Relaxed surfaces of TaMoC (P4/nmm)

Miller indices refer to the conventional cell with roughly a = 3.1 Å, c = 7.7 Å. A slab's termination, or an adsorbate's site, needn't be the most stable one. Unless it was free, the lattice is the bulk crystal's, which may come from another functional.

A (110) slab (8 C, 8 Mo and 8 Ta atoms), relaxed in RPBE:
24
Lattice="4.5137 0 0 0 7.7483 0 0 0 21.6706" pbc="T T F"
C 2.257 1.078 7.366
C 0 6.67 7.366
Mo 2.257 3.171 7.512
Mo 0 4.577 7.512
Ta 0 1.049 7.605
Ta 2.257 6.699 7.605
C 0 1.038 9.704
Mo 0 3.217 9.688
Mo 2.257 4.531 9.688
C 2.257 6.71 9.704
Ta 2.257 1.187 9.757
Ta 0 6.561 9.757
Ta 0 1.187 11.913
Ta 2.257 6.561 11.913
C 2.257 1.038 11.967
Mo 2.257 3.217 11.983
Mo 0 4.531 11.983
C 0 6.71 11.967
Ta 2.257 1.049 14.066
Ta 0 6.699 14.066
Mo 0 3.171 14.158
Mo 2.257 4.577 14.158
C 0 1.078 14.304
C 2.257 6.67 14.304

A (110) slab with H added as an adsorbate (16 C, 1 H, 16 Mo and 16 Ta atoms), relaxed in RPBE with the first 24 atoms held:
49
Lattice="4.5137 7.7483 0 -4.5137 7.7483 0 0 0 21.6706" pbc="T T F"
C 0 6.67 6.116
C -2.257 8.826 6.116
C 2.257 8.826 6.116
C 0 14.419 6.116
Mo 0 4.577 6.262
Mo -2.257 10.919 6.262
Mo 2.257 10.919 6.262
Mo 0 12.326 6.262
Ta 0 1.049 6.355
Ta -2.257 6.699 6.355
Ta 2.257 6.699 6.355
Ta 0 8.797 6.355
Mo 0 3.217 8.438
Mo -2.257 4.531 8.438
Mo 2.257 4.531 8.438
Mo 0 10.966 8.438
C 0 1.038 8.454
Ta 0 6.561 8.507
C -2.257 6.71 8.454
C 2.257 6.71 8.454
C 0 8.787 8.454
Ta -2.257 8.936 8.507
Ta 2.257 8.936 8.507
Ta 0 14.309 8.507
Ta 0.001 1.186 10.66
Mo -0.002 4.522 10.749
Ta -2.257 6.562 10.661
Ta 2.256 6.565 10.655
C -0.001 6.703 10.717
C -2.257 8.792 10.727
C 2.257 8.785 10.71
Ta -0.002 8.931 10.665
Mo -2.254 10.971 10.737
Mo 2.256 10.961 10.738
Mo 0.006 12.276 10.738
C 0.002 14.456 10.709
Ta -0.009 6.707 12.814
Ta -2.27 8.81 12.829
Ta 2.258 8.791 12.805
Ta 0.005 14.442 12.804
Mo 0.003 3.152 12.916
Mo -2.255 4.572 12.912
Mo 2.26 4.578 12.94
Mo 0.032 10.923 12.909
C -0.022 1.053 13.036
C 2.258 6.653 13.039
C -2.256 6.672 13.055
C 0.004 8.831 13.059
H -2.74 10.679 13.863

A (110) slab with H added as an adsorbate (16 C, 1 H, 16 Mo and 16 Ta atoms), relaxed in RPBE with the first 24 atoms held:
49
Lattice="4.5137 7.7483 0 -4.5137 7.7483 0 0 0 21.6706" pbc="T T F"
C 0 6.67 6.116
C -2.257 8.826 6.116
C 2.257 8.826 6.116
C 0 14.419 6.116
Mo 0 4.577 6.262
Mo -2.257 10.919 6.262
Mo 2.257 10.919 6.262
Mo 0 12.326 6.262
Ta 0 1.049 6.355
Ta -2.257 6.699 6.355
Ta 2.257 6.699 6.355
Ta 0 8.797 6.355
Mo 0 3.217 8.438
Mo -2.257 4.531 8.438
Mo 2.257 4.531 8.438
Mo 0 10.966 8.438
C 0 1.038 8.454
Ta 0 6.561 8.507
C -2.257 6.71 8.454
C 2.257 6.71 8.454
C 0 8.787 8.454
Ta -2.257 8.936 8.507
Ta 2.257 8.936 8.507
Ta 0 14.309 8.507
Ta 0.003 1.188 10.662
Mo -0.002 4.525 10.746
Ta -2.257 6.556 10.658
Ta 2.257 6.569 10.654
C -0.001 6.707 10.712
C -2.257 8.788 10.721
C 2.257 8.787 10.71
Ta -0.003 8.936 10.662
Mo -2.257 10.969 10.731
Mo 2.257 10.962 10.741
Mo 0.002 12.273 10.746
C 0.001 14.455 10.712
Ta -0.005 6.703 12.808
Ta -2.257 8.799 12.822
Ta 2.257 8.8 12.806
Ta 0.005 14.451 12.808
Mo -0.002 3.169 12.919
Mo -2.257 4.564 12.913
Mo 2.257 4.595 12.932
Mo 0.002 10.917 12.919
C -0.01 1.072 13.048
C 2.257 6.669 13.039
C 0.01 8.821 13.048
C -2.257 6.662 13.052
H -2.257 10.624 13.841

A (110) slab with S added as an adsorbate (16 C, 16 Mo, 1 S and 16 Ta atoms), relaxed in RPBE with the first 24 atoms held:
49
Lattice="4.5137 7.7483 0 -4.5137 7.7483 0 0 0 21.6706" pbc="T T F"
C 0 6.67 6.116
C -2.257 8.826 6.116
C 2.257 8.826 6.116
C 0 14.419 6.116
Mo 0 4.577 6.262
Mo -2.257 10.919 6.262
Mo 2.257 10.919 6.262
Mo 0 12.326 6.262
Ta 0 1.049 6.355
Ta -2.257 6.699 6.355
Ta 2.257 6.699 6.355
Ta 0 8.797 6.355
Mo 0 3.217 8.438
Mo -2.257 4.531 8.438
Mo 2.257 4.531 8.438
Mo 0 10.966 8.438
C 0 1.038 8.454
Ta 0 6.561 8.507
C -2.257 6.71 8.454
C 2.257 6.71 8.454
C 0 8.787 8.454
Ta -2.257 8.936 8.507
Ta 2.257 8.936 8.507
Ta 0 14.309 8.507
Ta 2.257 6.58 10.639
Ta 0.014 1.19 10.667
Ta -2.257 6.541 10.661
C -0.004 6.704 10.704
C -2.257 8.8 10.731
C 2.257 8.79 10.706
Ta -0.014 8.937 10.667
Mo -2.257 10.978 10.737
Mo 2.257 10.958 10.746
C 0.004 14.453 10.704
Mo 0 4.515 10.762
Mo 0 12.264 10.763
Ta 0.002 6.691 12.792
Ta 2.257 8.813 12.802
Ta -0.003 14.441 12.792
Mo -2.257 4.533 12.924
Mo 2.255 4.634 12.927
Ta -2.256 8.776 12.858
C -0.024 1.04 13.01
Mo 0.029 3.15 12.955
C -2.258 6.631 13.05
C 2.256 6.69 13.02
C 0.025 8.786 13.01
Mo -0.027 10.897 12.955
S -2.254 10.653 14.564
